Relaxed structures from a DFT study of an ordered monolayer of the thiol C8H18S (R-SH → RS* + H*, R = octyl, H* on a surface anion) on bare rutile SnO2(110)

They can include metastable forms, forms that only their symmetry keeps from distorting, and reference structures, such as a clean host or a free molecule. Many lattices were held, and may come from another functional. Learned potentials proposed many of the starting structures, and made any amorphous part.

A slab (16 C, 36 H, 32 O, 2 S and 16 Sn atoms), relaxed in rev-vdW-DF2 with the first 24 atoms held:
102
Lattice="5.2423 3.6658 0 -3.8451 5.4987 0 0 0 42" pbc="T T F"
O 0.697 4.582 1
O 3.318 6.415 1
Sn -0.614 3.666 2.164
Sn 2.007 5.498 2.164
O 0.594 1.937 2.285
O 3.216 3.77 2.285
O -1.823 5.394 2.286
O 0.799 7.226 2.286
Sn 2.619 1.833 2.57
Sn 5.24 3.666 2.57
O 0.697 4.582 3.616
O 3.318 6.415 3.616
O 2.619 1.833 4.556
O 5.24 3.666 4.556
Sn 0.696 4.582 5.634
Sn 3.317 6.415 5.634
O 0.139 2.589 5.745
O 2.76 4.421 5.745
O -1.367 4.743 5.744
O 1.254 6.576 5.744
Sn 1.308 0.917 5.898
Sn 3.93 2.749 5.898
O 2.619 1.833 7.166
O 5.24 3.666 7.166
O 0.7 4.578 7.823
O 3.323 6.409 7.823
O 0.569 1.977 9.239
Sn -0.611 3.662 9.158
O 3.189 3.809 9.238
O -1.79 5.347 9.227
Sn 2.01 5.495 9.158
O 0.833 7.181 9.227
Sn -1.221 7.327 9.214
Sn 1.398 9.161 9.213
O 0.701 4.577 10.542
O 3.315 6.421 10.541
O -3.84 5.49 11.282
O -1.204 7.307 11.282
Sn -2.528 6.407 12.538
Sn 0.095 8.24 12.543
O 0.148 2.554 12.607
Sn -1.912 2.735 12.642
O 2.79 4.404 12.61
Sn 0.704 4.575 12.644
O -1.36 4.758 12.639
O 1.243 6.576 12.637
O 2.591 1.886 13.945
O -3.812 5.453 13.958
H 2.159 2.52 14.569
H -3.368 4.816 14.57
S 0.84 4.322 15.185
S 3.159 6.61 15.184
H -1.053 5.754 15.43
H -0.167 1.548 15.532
H 0.473 6.596 15.819
H 3.555 4.375 15.965
C -0.107 5.674 15.975
C -1.119 1.647 16.063
H 2.227 1.792 17.448
C -0.847 1.973 17.528
C -0.408 5.482 17.457
H -0.137 2.816 17.584
H -1.216 4.741 17.571
H 2.575 6.742 17.898
H -0.315 1.095 17.951
H 0.469 5.095 18.002
C -0.844 6.814 18.083
H 0.018 7.511 18.091
H 2.511 5.049 18.404
C 3.167 5.939 18.38
H -2.312 6.046 19.476
C -1.384 6.651 19.504
H 1.458 3.068 19.622
C -1.723 2.696 19.806
H -0.955 3.493 19.77
H -0.659 6.067 20.104
H 1.843 7.702 20.053
C 2.186 2.477 20.213
H 3.119 3.075 20.236
H -1.255 1.845 20.34
C 2.318 6.864 20.603
H 1.555 6.065 20.658
H 0.72 1.728 21.622
C 1.666 2.304 21.64
H 0.675 4.213 21.82
H -1.826 4.481 21.956
C 2.675 7.326 22.015
H 2.385 1.691 22.216
H 2.371 4.226 22.321
H 0.953 8.605 22.275
C 1.44 3.629 22.366
H 3.178 6.499 22.555
C 1.468 7.793 22.826
H 0.74 6.963 22.896
C 1.013 3.458 23.823
H 0.08 2.875 23.898
H -2.705 5.459 24.182
C 1.837 8.274 24.228
H 0.84 4.429 24.313
H 1.786 2.924 24.401
H 2.326 7.471 24.804
H 0.95 8.6 24.794

A slab (16 C, 36 H, 32 O, 2 S and 16 Sn atoms), relaxed in rev-vdW-DF2 with the first 24 atoms held:
102
Lattice="5.2423 3.6658 0 -3.8451 5.4987 0 0 0 42" pbc="T T F"
O 0.697 4.582 1
O 3.318 6.415 1
Sn -0.614 3.666 2.164
Sn 2.007 5.498 2.164
O 0.594 1.937 2.285
O 3.216 3.77 2.285
O -1.823 5.394 2.286
O 0.799 7.226 2.286
Sn 2.619 1.833 2.57
Sn 5.24 3.666 2.57
O 0.697 4.582 3.616
O 3.318 6.415 3.616
O 2.619 1.833 4.556
O 5.24 3.666 4.556
Sn 0.696 4.582 5.634
Sn 3.317 6.415 5.634
O 0.139 2.589 5.745
O 2.76 4.421 5.745
O -1.367 4.743 5.744
O 1.254 6.576 5.744
Sn 1.308 0.917 5.898
Sn 3.93 2.749 5.898
O 2.619 1.833 7.166
O 5.24 3.666 7.166
O 0.701 4.575 7.82
O 3.317 6.416 7.82
Sn -0.611 3.661 9.148
Sn 2.008 5.497 9.147
Sn 2.617 1.836 9.216
O 0.562 1.973 9.236
O 3.192 3.814 9.241
O -1.785 5.351 9.236
O 0.825 7.178 9.231
Sn 1.401 9.155 9.216
O 0.703 4.572 10.531
O 3.314 6.419 10.53
O 2.602 1.855 11.29
O 1.423 9.122 11.289
O 0.141 2.558 12.582
Sn -1.939 2.775 12.62
Sn 0.727 4.544 12.621
Sn -2.535 6.41 12.551
O 1.237 6.572 12.592
Sn 0.092 8.235 12.552
O 2.791 4.404 12.651
O -1.362 4.762 12.66
O 5.214 3.698 13.979
O -1.196 7.283 13.979
H -0.485 0.712 14.539
H -0.715 6.622 14.54
S 0.497 4.605 15.158
S 3.295 6.194 15.156
H -2.399 4.871 15.446
H 2.558 3.404 15.454
C 1.753 3.676 16.139
C -2.399 4.024 16.136
H 0.467 1.927 16.268
H 0.776 7.037 16.285
H -1.569 4.176 16.842
C 1.214 2.454 16.884
H 2.163 4.406 16.854
C 1.519 7.58 16.892
H 2.058 1.753 17.036
H 1.126 8.605 17.039
H -0.131 3.615 18.134
H 2.217 5.95 18.146
C 0.615 2.806 18.248
C 1.672 6.907 18.257
H 4.37 4.905 18.356
H -0.273 5.969 18.366
H 1.416 3.228 18.888
H 2.318 7.544 18.896
H 0.703 0.793 19.035
C -0.029 1.622 18.966
C 0.348 6.656 18.975
H -0.219 7.605 19.042
H -1.265 2.796 20.3
H 1.096 5.129 20.315
C -0.533 1.968 20.367
C 0.526 6.076 20.378
H 3.237 4.053 20.495
H -1.42 5.138 20.507
H 0.312 2.358 20.969
H 1.149 6.767 20.978
C 4.076 4.453 21.1
C -0.792 5.827 21.108
H 4.815 3.632 21.176
H -1.358 6.776 21.173
H -0.069 4.286 22.439
H 2.794 5.595 22.411
C 3.563 4.807 22.497
C -0.612 5.246 22.511
H 2.159 3.147 22.674
H -2.595 4.355 22.676
H -0.854 1.583 23.087
H 0.036 5.919 23.103
C 2.987 3.605 23.243
C -1.937 5.036 23.242
H 3.754 2.828 23.395
H -2.475 5.99 23.37
H 2.594 3.888 24.232
H -1.787 4.599 24.242

A slab (16 C, 36 H, 32 O, 2 S and 16 Sn atoms), relaxed in rev-vdW-DF2 with the first 24 atoms held:
102
Lattice="-6.4663 3.6658 0 -5.2423 -3.6658 0 0 0 42" pbc="T T F"
O -7.167 -0.917 1
O -4.546 0.916 1
Sn -5.856 0 2.164
Sn -3.235 1.833 2.164
O -4.648 -1.729 2.285
O -9.686 -0.105 2.286
O -2.027 0.104 2.285
O -7.065 1.728 2.286
Sn -2.623 -1.833 2.57
Sn -0.002 0 2.57
O -7.167 -0.917 3.616
O -4.546 0.916 3.616
O -2.624 -1.833 4.556
O -0.003 0 4.556
Sn -7.167 -0.917 5.634
Sn -4.546 0.916 5.634
O -5.103 -1.077 5.745
O -9.231 -0.756 5.744
O -2.482 0.756 5.745
O -6.61 1.077 5.744
Sn -3.934 -2.749 5.898
Sn -1.313 -0.916 5.898
O -2.623 -1.833 7.166
O -0.002 0 7.166
O -7.177 -0.903 7.776
O -4.548 0.918 7.777
Sn -5.841 0.015 9.089
Sn -3.257 1.825 9.087
Sn -2.625 -1.828 9.239
O -4.686 -1.679 9.198
O -9.663 -0.153 9.226
O -2.061 0.159 9.194
O -7.026 1.688 9.222
Sn -5.251 -3.658 9.269
O -7.165 -0.921 10.381
O -4.537 0.905 10.533
O -2.649 -1.782 11.281
O -5.266 -3.644 11.364
Sn -7.19 -0.882 12.358
O -9.197 -0.731 12.608
O -6.646 1.051 12.641
Sn -3.92 -2.707 12.665
O -5.195 -1.084 12.68
Sn -1.353 -0.913 12.685
O -2.445 0.846 12.729
Sn -4.542 0.913 12.696
O -2.676 -1.761 13.942
O -6.442 3.64 14.045
H -5.948 2.968 14.614
S -4.864 1.1 15.182
H -3.514 -1.965 15.504
H -8.098 -1.219 15.453
H -2.501 0.691 15.474
C -3.189 1.467 15.846
H -8.002 2.446 16.699
S -3.667 -2.334 16.814
H -7.793 0.685 16.77
C -8.362 1.529 17.195
C -3.194 1.49 17.377
H -6.554 -1.095 17.481
H -6.389 -2.842 17.562
H -9.095 -1.362 17.732
H -3.628 0.54 17.746
C -7.012 -2.003 17.922
H -6.29 2.664 18.629
H -6.13 0.909 18.738
C -8.178 1.61 18.702
H -2.304 -1.209 19.093
C -6.719 1.766 19.116
H -8.602 0.702 19.173
C -6.908 -1.926 19.45
H -5.008 -0.891 19.467
H -4.869 -2.641 19.57
H -7.51 -1.078 19.824
C -5.462 -1.784 19.939
H -2.118 0.833 19.899
H -9.925 -0.735 20.601
C -6.563 1.872 20.632
H -4.52 1.177 20.695
H -7.16 2.726 21.003
H -7 0.972 21.107
C -5.113 2.029 21.078
H -3.419 -0.627 21.418
C -5.304 -1.684 21.458
H -9.722 1.287 21.503
H -5.892 -0.829 21.841
H -5.736 -2.584 21.939
C -3.845 -1.53 21.895
H -8.333 -0.433 22.551
H -2.883 1.482 22.606
C -4.943 2.126 22.594
C -8.728 -1.355 23.019
H -5.552 2.966 22.979
H -5.356 1.215 23.068
C -3.666 -1.439 23.41
H -2.605 -1.324 23.687
H -4.216 -0.579 23.824
H -4.047 -2.344 23.911
C -8.531 -1.283 24.533
H -7.47 -1.143 24.794
H -9.097 -0.445 24.97
H -3.634 1.458 25.023

A slab (32 O and 16 Sn atoms), relaxed in rev-vdW-DF2 with the first 24 atoms held:
48
Lattice="5.2423 3.6658 0 -3.8451 5.4987 0 0 0 42" pbc="T T F"
O 0.697 4.582 1
O 3.318 6.415 1
Sn -0.614 3.666 2.164
Sn 2.007 5.498 2.164
O 0.594 1.937 2.285
O 3.216 3.77 2.285
O -1.823 5.394 2.286
O 0.799 7.226 2.286
Sn 2.619 1.833 2.57
Sn 5.24 3.666 2.57
O 0.697 4.582 3.616
O 3.318 6.415 3.616
O 2.619 1.833 4.556
O 5.24 3.666 4.556
Sn 0.696 4.582 5.634
Sn 3.317 6.415 5.634
O 0.139 2.589 5.745
O 2.76 4.421 5.745
O -1.367 4.743 5.744
O 1.254 6.576 5.744
Sn 1.308 0.917 5.898
Sn 3.93 2.749 5.898
O 2.619 1.833 7.166
O 5.24 3.666 7.166
O 0.701 4.575 7.744
O 3.323 6.408 7.744
Sn -0.611 3.661 9.027
Sn 2.01 5.494 9.027
O 0.559 1.988 9.191
O 3.18 3.821 9.191
O -1.781 5.335 9.171
O 0.84 7.168 9.171
Sn -1.222 7.325 9.297
Sn 1.399 9.158 9.297
O 0.695 4.585 10.392
O 3.315 6.418 10.392
O -1.212 7.31 11.345
O 1.411 9.141 11.345
Sn 0.704 4.572 12.398
Sn 3.322 6.409 12.398
O 0.109 2.629 12.688
O 2.733 4.464 12.687
O -1.321 4.679 12.728
O 1.298 6.511 12.727
Sn -2.529 6.405 12.821
Sn 0.092 8.238 12.819
O 2.617 1.837 14.014
O 5.241 3.665 14.015

A slab (16 C, 36 H, 48 O, 2 S and 24 Sn atoms), relaxed in rev-vdW-DF2 with the first 36 atoms held:
126
Lattice="-9.0874 1.8329 0 1.2239 -7.3316 0 0 0 42" pbc="T T F"
O -0.701 -4.583 1
O -7.167 -0.917 1
O -4.546 0.916 1
Sn -2.011 -5.499 2.164
Sn 0.61 -3.666 2.164
Sn -5.856 0 2.164
O -5.841 -5.604 2.286
O -3.22 -3.771 2.286
O -7.269 -3.562 2.285
O -0.599 -1.938 2.286
O -4.648 -1.729 2.285
O -2.027 0.104 2.285
Sn -5.245 -3.666 2.57
Sn -2.623 -1.833 2.57
Sn -0.002 0 2.57
O -0.701 -4.583 3.616
O -7.167 -0.917 3.616
O -4.546 0.916 3.616
O -5.245 -3.666 4.556
O -2.624 -1.833 4.556
O -0.003 0 4.556
Sn -0.701 -4.582 5.634
Sn -7.167 -0.917 5.634
Sn -4.546 0.916 5.634
O -1.258 -6.576 5.745
O -2.765 -4.422 5.744
O -7.725 -2.91 5.745
O -0.144 -2.589 5.744
O -5.103 -1.077 5.745
O -6.61 1.077 5.744
Sn -6.555 -4.582 5.898
Sn -3.934 -2.749 5.898
Sn -1.313 -0.916 5.898
O -5.245 -3.666 7.166
O -2.623 -1.833 7.166
O -0.002 0 7.166
O -7.179 -0.895 7.744
O -3.305 -6.372 7.787
O -0.758 -4.577 7.788
Sn 0.578 -3.67 9.047
O -7.31 -3.501 9.117
Sn -5.839 0.024 9.051
Sn 1.209 -7.312 9.242
O -5.815 -5.642 9.204
Sn -2.02 -5.488 9.201
O -0.573 -1.973 9.204
O -4.684 -1.678 9.178
O -2.071 0.162 9.155
O -3.202 -3.801 9.271
Sn -5.265 -3.657 9.255
Sn -2.629 -1.814 9.254
O -7.148 -0.95 10.333
O -0.652 -4.585 10.511
O -4.562 0.877 10.506
O 1.157 -7.206 11.271
O -5.356 -3.619 11.326
O -2.643 -1.727 11.317
Sn -7.183 -0.882 12.315
O -2.799 -4.395 12.454
O -0.11 -2.518 12.464
O -6.669 1.066 12.491
Sn -3.357 -6.398 12.645
Sn -0.718 -4.521 12.647
Sn -3.953 -2.73 12.559
O -5.176 -1.094 12.625
O -1.305 -6.521 12.689
Sn -6.629 -4.575 12.7
Sn -1.296 -0.829 12.668
O -7.702 -2.794 12.764
O 1.207 -7.315 13.976
O -5.187 -3.689 13.999
O -2.657 -1.825 13.961
H -2.169 -2.55 14.504
H -4.703 -4.361 14.571
S -1.041 -4.121 15.102
H -8.504 -0.452 15.056
S -5.164 0.972 15.085
H -6.868 -2.322 15.169
H -2.825 0.417 15.425
C 0.379 -3.135 15.729
H -4.144 -1.659 16.046
C -7.452 -2.094 16.076
C -3.705 0.457 16.083
H 0.987 -5.989 16.153
H -0.043 -2.692 16.648
H -6.815 -1.416 16.675
H -2.3 -6.064 16.808
H -5.602 -3.937 16.788
C -7.701 -3.393 16.846
C -3.917 -0.875 16.789
H -1.785 -1.218 16.929
H -8.044 1.298 17.293
C -6.433 -3.923 17.519
H -2.849 -3.405 17.464
H -4.791 -0.813 17.462
H 0.605 -5.064 17.616
C -2.67 -1.254 17.595
C -6.601 -5.321 18.113
H -4.494 -5.811 18.225
H -6.121 -3.219 18.317
C -2.761 -2.632 18.253
H -2.49 -0.484 18.37
H -0.623 -2.765 18.594
H -6.989 -0.589 18.741
H -7.486 -5.334 18.779
H -1.599 -5.086 18.827
H -3.692 -2.698 18.849
C -5.377 -5.798 18.895
C -1.562 -2.948 19.15
C -6.78 0.155 19.533
H -5.142 -5.06 19.689
C -1.55 -4.381 19.681
H -4.654 -0.314 19.736
H 0.593 -4.534 19.922
H -1.543 -2.239 20.001
H -0.354 -6.866 20.236
H -7.679 0.168 20.177
H -2.466 -4.565 20.276
C -5.569 -0.291 20.352
C -0.317 -4.705 20.528
H -5.713 -1.298 20.777
C -0.319 -6.137 21.062
H -5.382 0.402 21.189
H -0.258 -3.992 21.371
H 0.583 -6.351 21.657
H -1.197 -6.321 21.702

A slab (16 C, 36 H, 48 O, 2 S and 24 Sn atoms), relaxed in rev-vdW-DF2 with the first 36 atoms held:
126
Lattice="7.8635 5.4987 0 -3.8451 5.4987 0 0 0 42" pbc="T T F"
O 0.697 4.582 1
O 3.318 6.415 1
O 5.939 8.248 1
Sn -0.614 3.666 2.164
Sn 2.007 5.498 2.164
Sn 4.628 7.331 2.164
O 0.594 1.937 2.285
O 3.216 3.77 2.285
O -1.823 5.394 2.286
O 5.837 5.603 2.285
O 0.799 7.226 2.286
O 3.42 9.059 2.286
Sn 2.619 1.833 2.57
Sn 5.24 3.666 2.57
Sn 7.861 5.499 2.57
O 0.697 4.582 3.616
O 3.318 6.415 3.616
O 5.939 8.248 3.616
O 2.619 1.833 4.556
O 5.24 3.666 4.556
O 7.861 5.499 4.556
Sn 0.696 4.582 5.634
Sn 3.317 6.415 5.634
Sn 5.939 8.248 5.634
O 0.139 2.589 5.745
O 2.76 4.421 5.745
O -1.367 4.743 5.744
O 5.381 6.254 5.745
O 1.254 6.576 5.744
O 3.875 8.409 5.744
Sn 1.308 0.917 5.898
Sn 3.929 2.749 5.898
Sn 6.551 4.582 5.898
O 2.619 1.833 7.166
O 5.24 3.666 7.166
O 7.861 5.499 7.166
O 0.678 4.61 7.747
O 3.336 6.468 7.788
O 5.884 8.249 7.788
O 0.548 1.992 9.117
Sn -0.646 3.662 9.05
O 3.183 3.836 9.113
Sn 2.024 5.527 9.053
Sn 2.604 1.857 9.232
O -1.797 5.359 9.216
O 5.8 5.653 9.212
O 0.823 7.189 9.208
Sn 4.62 7.342 9.201
Sn -0.008 0.023 9.26
Sn 5.224 3.675 9.258
O 3.441 9.034 9.277
O 0.732 4.533 10.337
O -1.875 2.737 10.505
O 3.302 6.379 10.511
O -0.024 0.137 11.335
O 2.542 1.966 11.257
O 5.129 3.718 11.328
Sn 0.681 4.596 12.32
O -1.338 4.789 12.426
O 3.855 8.463 12.435
O 1.182 6.56 12.471
Sn -1.937 2.788 12.641
Sn 6.52 4.62 12.56
Sn 1.36 0.985 12.665
O 0.149 2.671 12.732
Sn 3.855 2.755 12.688
O 2.68 4.46 12.721
O 5.351 6.283 12.667
Sn 3.267 6.467 12.656
O 7.84 5.529 13.964
O -1.197 7.293 13.973
O 1.423 9.173 13.99
H 1.953 8.472 14.519
H -3.459 4.959 14.666
H 1.769 3.913 15.014
H 0.662 6.219 15.009
S -2.144 3.246 15.085
S 3.039 6.819 15.135
H -0.115 2.026 15.547
H 5.935 5.723 15.69
C 1.5 5.975 15.683
C 1.59 4.48 15.946
C -1.057 2.17 16.096
H 0.588 4.18 16.299
H 2.642 1.959 16.441
H 3.65 4.244 16.597
C 6.227 6.339 16.557
H 1.284 6.5 16.632
H -3.492 5.515 16.86
H -0.828 2.797 16.976
C 2.631 4.05 16.983
H 2.774 9.081 17.002
H 5.303 6.51 17.135
C 2.474 2.572 17.348
C 7.262 5.608 17.417
H 1.426 2.387 17.646
H 2.515 4.674 17.891
H -0.564 5.513 17.869
C 2.976 9.721 17.884
H 0.597 7.767 18.211
H 4.975 8.966 18.2
H -0.362 0.731 18.303
H 5.867 4.306 18.437
H 3.385 7.014 18.414
C -0.463 7.588 18.477
C -0.674 6.107 18.799
C 4.027 9.049 18.767
H -1.72 5.952 19.126
H 0.212 3.477 19.224
C 3.617 7.669 19.277
H 3.196 2.691 19.389
H 1.319 5.736 19.539
H 5.624 6.921 19.568
H 4.247 9.705 19.633
H 4.043 4.945 19.819
C 0.278 5.561 19.863
H 2.677 7.758 19.856
C 0.073 4.073 20.143
C 4.685 7.004 20.147
H -0.945 3.872 20.514
C 4.272 5.623 20.657
H 0.151 6.138 20.798
H 0.786 3.696 20.893
H 4.916 7.663 21.004
H 5.069 5.156 21.257
H 3.369 5.686 21.287

A slab (16 C, 36 H, 48 O, 2 S and 24 Sn atoms), relaxed in rev-vdW-DF2 with the first 36 atoms held:
126
Lattice="-9.0874 1.8329 0 1.2239 -7.3316 0 0 0 42" pbc="T T F"
O -0.701 -4.583 1
O -7.167 -0.917 1
O -4.546 0.916 1
Sn -2.011 -5.499 2.164
Sn 0.61 -3.666 2.164
Sn -5.856 0 2.164
O -5.841 -5.604 2.286
O -3.22 -3.771 2.286
O -7.269 -3.562 2.285
O -0.599 -1.938 2.286
O -4.648 -1.729 2.285
O -2.027 0.104 2.285
Sn -5.245 -3.666 2.57
Sn -2.623 -1.833 2.57
Sn -0.002 0 2.57
O -0.701 -4.583 3.616
O -7.167 -0.917 3.616
O -4.546 0.916 3.616
O -5.245 -3.666 4.556
O -2.624 -1.833 4.556
O -0.003 0 4.556
Sn -0.701 -4.582 5.634
Sn -7.167 -0.917 5.634
Sn -4.546 0.916 5.634
O -1.258 -6.576 5.745
O -2.765 -4.422 5.744
O -7.725 -2.91 5.745
O -0.144 -2.589 5.744
O -5.103 -1.077 5.745
O -6.61 1.077 5.744
Sn -6.555 -4.582 5.898
Sn -3.934 -2.749 5.898
Sn -1.313 -0.916 5.898
O -5.245 -3.666 7.166
O -2.623 -1.833 7.166
O -0.002 0 7.166
O -0.702 -4.585 7.743
O -7.132 -0.888 7.788
O -4.577 0.886 7.788
Sn -2.038 -5.519 9.046
Sn -8.453 -1.816 9.037
O -5.812 -5.655 9.198
O -3.186 -3.817 9.165
Sn -5.244 -3.667 9.247
O -7.304 -3.517 9.17
O -0.565 -1.979 9.203
O -4.677 -1.68 9.199
Sn -5.853 0 9.217
O -2.058 0.146 9.213
Sn -7.861 -5.497 9.254
Sn -2.626 -1.838 9.251
O -0.7 -4.579 10.325
O -3.293 -6.37 10.516
O -7.201 -0.96 10.511
O -7.847 -5.473 11.328
O -5.25 -3.667 11.277
O -2.627 -1.882 11.317
Sn -0.702 -4.581 12.299
O -5.09 -1.06 12.496
O -6.608 1.058 12.543
O -1.203 -6.532 12.561
O -0.194 -2.638 12.591
Sn -7.156 -0.953 12.648
Sn -1.315 -0.922 12.582
Sn -3.322 -6.394 12.677
Sn -6.506 -4.578 12.683
O -2.688 -4.392 12.679
O -7.81 -2.953 12.696
Sn -3.98 -2.763 12.675
O -5.244 -3.664 13.954
O -2.632 -1.756 13.996
O -0.019 -0.061 14.018
H -3.102 -1.025 14.529
H -8.679 1.066 14.59
H -1.357 -4.944 14.863
S -7.267 -0.603 15.097
S -4.286 0.636 15.155
H -6.935 -2.984 15.284
C -1.946 -5.347 15.707
H -3.483 -3.831 15.686
C -7.421 -2.24 15.928
H 0.602 -4.321 16.052
H -1.249 -2.692 16.107
H -1.222 -5.814 16.397
C -2.738 -4.238 16.392
C -1.841 -3.127 16.936
H -3.349 -1.57 16.929
H -5.639 -1.951 17.094
H -3.321 -4.687 17.219
C -6.707 -2.16 17.277
H -1.154 -0.449 17.347
H -1.113 -3.557 17.648
C -2.621 -2.013 17.635
H -6.749 -3.169 17.73
H -8.113 -0.56 17.702
H -5.742 0.345 17.862
C -7.304 -1.099 18.227
C -1.712 -0.915 18.187
H -3.245 0.615 18.362
H -3.22 -2.447 18.459
H 0.215 -5.591 18.61
C -6.298 -0.062 18.729
H -6.438 -5.725 18.782
H -0.943 -1.374 18.837
C -2.443 0.169 18.981
H -7.784 -1.587 19.094
H -4.106 -4.859 19.285
H -5.547 -0.551 19.38
C -0.28 -6.064 19.481
C -6.976 1.086 19.479
H -1.759 -4.475 19.739
H -2.957 -0.295 19.845
H -6.079 -3.509 20.001
H 0.532 -6.525 20.072
C -4.779 -5.234 20.08
C -0.979 -4.995 20.319
H -7.617 0.674 20.284
H -0.27 -4.234 20.682
H -3.772 -2.67 20.653
H -4.125 -5.743 20.813
C -5.467 -4.043 20.752
H -1.469 -5.441 21.2
C -4.482 -3.068 21.397
H -6.175 -4.414 21.515
H -5 -2.211 21.856
H -3.89 -3.564 22.183

A slab (48 O and 24 Sn atoms), relaxed in rev-vdW-DF2 with the first 36 atoms held:
72
Lattice="-9.0874 1.8329 0 1.2239 -7.3316 0 0 0 42" pbc="T T F"
O -0.701 -4.583 1
O -7.167 -0.917 1
O -4.546 0.916 1
Sn -2.011 -5.499 2.164
Sn 0.61 -3.666 2.164
Sn -5.856 0 2.164
O -5.841 -5.604 2.286
O -3.22 -3.771 2.286
O -7.269 -3.562 2.285
O -0.599 -1.938 2.286
O -4.648 -1.729 2.285
O -2.027 0.104 2.285
Sn -5.245 -3.666 2.57
Sn -2.623 -1.833 2.57
Sn -0.002 0 2.57
O -0.701 -4.583 3.616
O -7.167 -0.917 3.616
O -4.546 0.916 3.616
O -5.245 -3.666 4.556
O -2.624 -1.833 4.556
O -0.003 0 4.556
Sn -0.701 -4.582 5.634
Sn -7.167 -0.917 5.634
Sn -4.546 0.916 5.634
O -1.258 -6.576 5.745
O -2.765 -4.422 5.744
O -7.725 -2.91 5.745
O -0.144 -2.589 5.744
O -5.103 -1.077 5.745
O -6.61 1.077 5.744
Sn -6.555 -4.582 5.898
Sn -3.934 -2.749 5.898
Sn -1.313 -0.916 5.898
O -5.245 -3.666 7.166
O -2.623 -1.833 7.166
O -0.002 0 7.166
O -3.337 -6.392 7.743
O -0.718 -4.56 7.743
O -7.183 -0.895 7.742
Sn -2.018 -5.49 9.03
Sn 0.602 -3.658 9.025
Sn -5.863 0.01 9.024
O -7.315 -3.5 9.144
O -4.694 -1.665 9.142
O -2.072 0.167 9.143
O -5.81 -5.65 9.214
O -3.19 -3.818 9.215
O -0.568 -1.985 9.212
Sn 1.21 -7.319 9.296
Sn -5.257 -3.651 9.296
Sn -2.636 -1.82 9.296
O -0.687 -4.604 10.391
O -7.155 -0.936 10.388
O -4.534 0.895 10.391
O 1.175 -7.27 11.346
O -5.294 -3.597 11.344
O -2.672 -1.769 11.343
Sn -3.334 -6.404 12.396
Sn -0.712 -4.57 12.397
Sn -7.178 -0.907 12.393
O -2.747 -4.452 12.617
O -0.125 -2.618 12.624
O -6.592 1.047 12.624
O -1.316 -6.498 12.783
Sn -6.568 -4.565 12.821
O -7.781 -2.834 12.785
Sn -3.947 -2.732 12.817
O -5.159 -1.001 12.782
Sn -1.326 -0.898 12.82
O -5.218 -3.703 14.011
O -2.601 -1.867 14.01
O -9.073 1.807 14.014

A slab (8 C, 18 H, 32 O, 1 S and 16 Sn atoms), relaxed in rev-vdW-DF2 with the first 24 atoms held:
75
Lattice="5.2423 3.6658 0 -3.8451 5.4987 0 0 0 42" pbc="T T F"
O 0.697 4.582 1
O 3.318 6.415 1
Sn -0.614 3.666 2.164
Sn 2.007 5.498 2.164
O 0.594 1.937 2.285
O 3.216 3.77 2.285
O -1.823 5.394 2.286
O 0.799 7.226 2.286
Sn 2.619 1.833 2.57
Sn 5.24 3.666 2.57
O 0.697 4.582 3.616
O 3.318 6.415 3.616
O 2.619 1.833 4.556
O 5.24 3.666 4.556
Sn 0.696 4.582 5.634
Sn 3.317 6.415 5.634
O 0.139 2.589 5.745
O 2.76 4.421 5.745
O -1.367 4.743 5.744
O 1.254 6.576 5.744
Sn 1.308 0.917 5.898
Sn 3.93 2.749 5.898
O 2.619 1.833 7.166
O 5.24 3.666 7.166
O -1.931 2.762 7.761
O 0.688 4.591 7.765
Sn -0.633 3.657 9.082
Sn 2.023 5.512 9.076
Sn 2.615 1.84 9.239
O 0.551 1.981 9.178
O 3.191 3.826 9.168
O -1.797 5.346 9.211
O 0.836 7.185 9.209
Sn 5.237 3.669 9.29
O 0.717 4.559 10.371
O 3.323 6.404 10.491
O 2.59 1.885 11.267
O 5.212 3.694 11.384
Sn 0.705 4.579 12.361
O -1.314 4.762 12.51
Sn -1.933 2.771 12.64
O 2.716 4.434 12.638
O 1.219 6.536 12.583
Sn 1.35 0.949 12.675
O 0.146 2.638 12.664
Sn 3.875 2.728 12.703
O 2.608 1.824 13.97
O -3.821 5.479 14.034
H -3.332 4.81 14.607
H 0.013 5.081 14.897
S 3.047 6.604 15.115
H 0.191 2.524 15.186
C -0.491 3.147 15.781
C 0.012 4.582 15.893
H -0.184 7.355 16.041
H 1.068 4.545 16.218
H -1.84 5.54 16.482
H -0.546 2.694 16.785
C -0.798 5.46 16.849
C -0.223 6.864 17.029
H 3.299 4.141 17.101
H 0.816 6.796 17.399
H 1.746 2.251 17.631
H -0.853 4.949 17.832
C 2.797 2.23 17.981
C 3.314 3.665 18.102
H 2.902 6.479 18.234
H 4.377 3.649 18.418
H 1.442 4.508 18.781
H -1.07 7.26 18.985
C 2.505 4.511 19.087
C 3 5.953 19.198
H -1.18 2.321 19.493
H 2.426 6.525 19.945
H 2.535 4.031 20.082
